Relaxed point defects in NiB32As32 (P-43m)

Each is one defect in a periodic cell, named by the atoms that it adds and removes. Nearby atoms may have rearranged, and its site needn't be the most stable one. Unless it was free, the lattice is the bulk crystal's, which may come from another functional.

Be in place of one B atom (As64B63BeNi2, charge -1), loosely relaxed in r2SCAN:
130
Lattice="9.5974 9.5974 0 9.5974 0 -9.5974 0 9.5974 -9.5974" pbc="T T T"
Be 10.8 10.797 -17.984
B 13.21 13.21 -17.976
B 15.594 15.593 -17.992
B 17.961 17.968 -17.929
As 12.027 12.028 -16.769
As 14.403 14.404 -16.8
As 16.78 16.78 -16.794
As 9.556 9.563 -16.717
B 10.788 8.379 -15.568
B 8.377 10.791 -15.566
B 13.208 10.815 -15.583
B 10.816 13.208 -15.583
B 15.597 13.198 -15.592
B 13.198 15.597 -15.593
B 17.994 15.592 -15.592
B 15.593 17.992 -15.591
As 9.598 7.183 -14.39
As 7.182 9.6 -14.391
As 12.001 9.601 -14.407
As 9.599 12.003 -14.406
As 14.403 11.993 -14.39
As 11.993 14.404 -14.391
As 16.797 14.396 -14.396
As 14.395 16.798 -14.396
B 10.79 5.995 -13.196
B 8.387 8.387 -13.208
B 13.194 8.402 -13.201
B 5.996 10.79 -13.197
B 10.808 10.809 -13.214
B 15.594 10.8 -13.197
B 8.402 13.194 -13.2
B 13.198 13.197 -13.194
B 17.995 13.198 -13.198
B 10.8 15.591 -13.199
B 15.595 15.595 -13.194
B 13.2 17.994 -13.198
As 9.599 9.6 -12.061
As 9.599 4.804 -12.011
As 7.197 7.198 -11.997
As 12.003 7.189 -12.008
As 4.803 9.601 -12.011
As 14.395 9.598 -12.008
As 7.189 12.003 -12.007
As 11.996 11.997 -12
As 16.781 11.999 -12.013
As 9.596 14.396 -12.009
As 14.395 14.396 -11.995
As 12.001 16.779 -12.016
B 10.788 3.624 -10.814
B 8.387 5.984 -10.806
B 13.194 5.994 -10.792
B 5.983 8.386 -10.806
B 10.823 8.37 -10.82
B 15.582 8.394 -10.8
B 3.624 10.791 -10.815
B 8.371 10.821 -10.818
B 13.212 10.809 -10.806
B 17.961 10.859 -10.821
B 5.994 13.193 -10.793
B 10.807 13.211 -10.806
B 15.593 13.197 -10.797
B 8.392 15.58 -10.802
B 13.198 15.592 -10.796
B 10.864 17.958 -10.831
As 9.561 2.475 -9.634
As 7.184 4.803 -9.596
As 12.002 4.79 -9.596
As 9.601 7.134 -9.598
As 4.803 7.184 -9.595
As 14.396 7.188 -9.599
As 2.476 9.562 -9.639
As 7.133 9.601 -9.599
Ni 9.6 9.594 -9.605
As 12.061 9.596 -9.601
As 16.722 9.611 -9.592
As 4.79 12.004 -9.597
As 14.395 12.006 -9.595
As 9.594 12.059 -9.601
As 7.187 14.395 -9.6
As 12.005 14.395 -9.596
As 9.608 16.717 -9.594
B 8.38 3.623 -8.403
B 5.996 5.996 -8.403
B 10.81 5.979 -8.384
B 3.623 8.381 -8.404
B 8.373 8.374 -8.37
B 13.214 8.387 -8.385
B 5.979 10.809 -8.385
B 10.821 10.821 -8.37
B 15.579 10.815 -8.377
B 8.386 13.212 -8.385
B 13.199 13.198 -8.396
B 10.813 15.578 -8.378
As 7.205 2.403 -7.196
As 4.799 4.801 -7.2
As 9.599 4.79 -7.193
As 2.397 7.209 -7.2
As 7.19 7.191 -7.195
As 11.997 7.198 -7.2
As 4.789 9.601 -7.193
As 14.396 9.6 -7.189
As 7.195 11.998 -7.2
As 12.003 12.002 -7.193
As 9.599 14.394 -7.189
As 9.597 9.598 -7.134
B 6 3.599 -5.997
B 3.596 6.003 -6
B 8.402 5.994 -6.001
B 5.993 8.401 -6.001
B 10.81 8.386 -5.981
B 8.386 10.809 -5.982
B 13.199 10.796 -5.995
B 10.797 13.198 -5.995
As 4.8 2.399 -4.798
As 2.399 4.802 -4.799
As 7.201 4.8 -4.8
As 4.798 7.201 -4.8
As 9.596 7.187 -4.801
As 7.186 9.597 -4.802
As 12.006 9.6 -4.8
As 9.6 12.006 -4.801
B 3.598 3.599 -3.596
B 6.002 6.002 -3.595
B 8.393 8.393 -3.616
B 10.815 10.815 -3.615
As 9.605 9.606 -2.48
As 2.4 2.402 -2.392
As 4.799 4.801 -2.399
As 7.203 7.205 -2.396
Ni 9.465 9.436 -0.165

Be in place of one B atom (As64B63BeNi2, atomic moments summing to 0.9 μB), loosely relaxed in r2SCAN:
130
Lattice="9.5974 9.5974 0 9.5974 0 -9.5974 0 9.5974 -9.5974" pbc="T T T"
Be 10.879 10.849 -17.965
B 13.214 13.214 -17.978
B 15.586 15.586 -17.997
B 17.943 17.944 -17.969
As 14.401 14.403 -16.797
As 16.764 16.765 -16.799
As 9.525 9.533 -16.721
As 12.049 12.052 -16.731
B 10.807 8.381 -15.588
B 8.377 10.807 -15.584
B 13.222 10.815 -15.572
B 10.815 13.222 -15.57
B 15.598 13.198 -15.594
B 13.197 15.6 -15.592
B 17.996 15.594 -15.598
B 15.593 17.996 -15.598
As 9.598 7.187 -14.4
As 7.185 9.599 -14.398
As 12.003 9.604 -14.408
As 9.602 12.006 -14.408
As 14.409 11.995 -14.384
As 11.995 14.411 -14.383
As 16.796 14.398 -14.399
As 14.397 16.798 -14.397
B 10.794 5.998 -13.203
B 8.389 8.389 -13.215
B 13.192 8.399 -13.202
B 6 10.795 -13.202
B 10.807 10.808 -13.216
B 15.592 10.8 -13.195
B 8.399 13.194 -13.201
B 13.198 13.198 -13.193
B 17.996 13.201 -13.2
B 10.801 15.595 -13.192
B 15.598 15.597 -13.196
B 13.201 17.996 -13.198
As 9.598 9.599 -12.064
As 9.597 4.806 -12.013
As 7.198 7.201 -12
As 12.001 7.189 -12.009
As 4.808 9.599 -12.015
As 14.389 9.599 -12.01
As 7.19 12.003 -12.007
As 11.994 11.997 -12.001
As 16.774 12.005 -12.02
As 9.597 14.395 -12.008
As 14.397 14.398 -11.997
As 12.005 16.779 -12.014
B 10.8 3.624 -10.819
B 8.388 5.986 -10.808
B 13.191 5.994 -10.795
B 5.987 8.388 -10.806
B 10.821 8.369 -10.822
B 15.571 8.386 -10.807
B 3.629 10.793 -10.819
B 8.373 10.82 -10.82
B 13.207 10.807 -10.808
B 17.944 10.845 -10.825
B 5.993 13.191 -10.794
B 10.805 13.21 -10.807
B 15.592 13.199 -10.792
B 8.385 15.579 -10.804
B 13.2 15.592 -10.791
B 10.838 17.958 -10.816
As 9.551 2.496 -9.635
As 7.184 4.807 -9.598
As 12.003 4.792 -9.593
As 9.6 7.134 -9.599
As 4.812 7.18 -9.596
As 14.389 7.187 -9.598
As 2.496 9.552 -9.631
As 7.136 9.602 -9.599
Ni 9.599 9.594 -9.606
As 12.056 9.595 -9.603
As 16.708 9.611 -9.6
As 4.792 12.001 -9.592
As 14.388 12.007 -9.6
As 9.592 12.058 -9.601
As 7.185 14.391 -9.599
As 12.005 14.392 -9.599
As 9.61 16.729 -9.601
Ni 9.561 0.061 -9.535
B 8.373 3.626 -8.394
B 6.001 5.995 -8.399
B 10.807 5.98 -8.383
B 3.635 8.369 -8.398
B 8.374 8.374 -8.369
B 13.207 8.386 -8.385
B 5.983 10.808 -8.383
B 10.818 10.82 -8.369
B 15.568 10.813 -8.379
B 8.387 13.21 -8.385
B 13.197 13.198 -8.392
B 10.813 15.576 -8.381
As 7.191 2.407 -7.201
As 4.8 4.801 -7.201
As 9.601 4.794 -7.187
As 2.408 7.196 -7.203
As 7.193 7.192 -7.192
As 11.993 7.199 -7.196
As 4.794 9.603 -7.19
As 14.387 9.598 -7.188
As 7.198 11.997 -7.197
As 12 12.002 -7.193
As 9.598 14.392 -7.19
As 9.595 9.598 -7.133
B 5.995 3.601 -5.995
B 3.601 5.997 -5.996
B 8.399 5.997 -5.996
B 5.996 8.398 -5.997
B 10.805 8.387 -5.977
B 8.387 10.808 -5.978
B 13.194 10.799 -5.991
B 10.8 13.196 -5.992
As 4.798 2.4 -4.798
As 2.4 4.8 -4.799
As 7.199 4.799 -4.799
As 4.797 7.2 -4.799
As 9.596 7.19 -4.792
As 7.187 9.599 -4.796
As 12.002 9.599 -4.795
As 9.598 12.004 -4.796
B 3.599 3.598 -3.596
B 5.995 5.995 -3.598
B 8.383 8.387 -3.603
B 10.808 10.808 -3.601
As 2.403 2.401 -2.394
As 4.796 4.798 -2.396
As 7.191 7.195 -2.399
As 9.598 9.598 -2.444
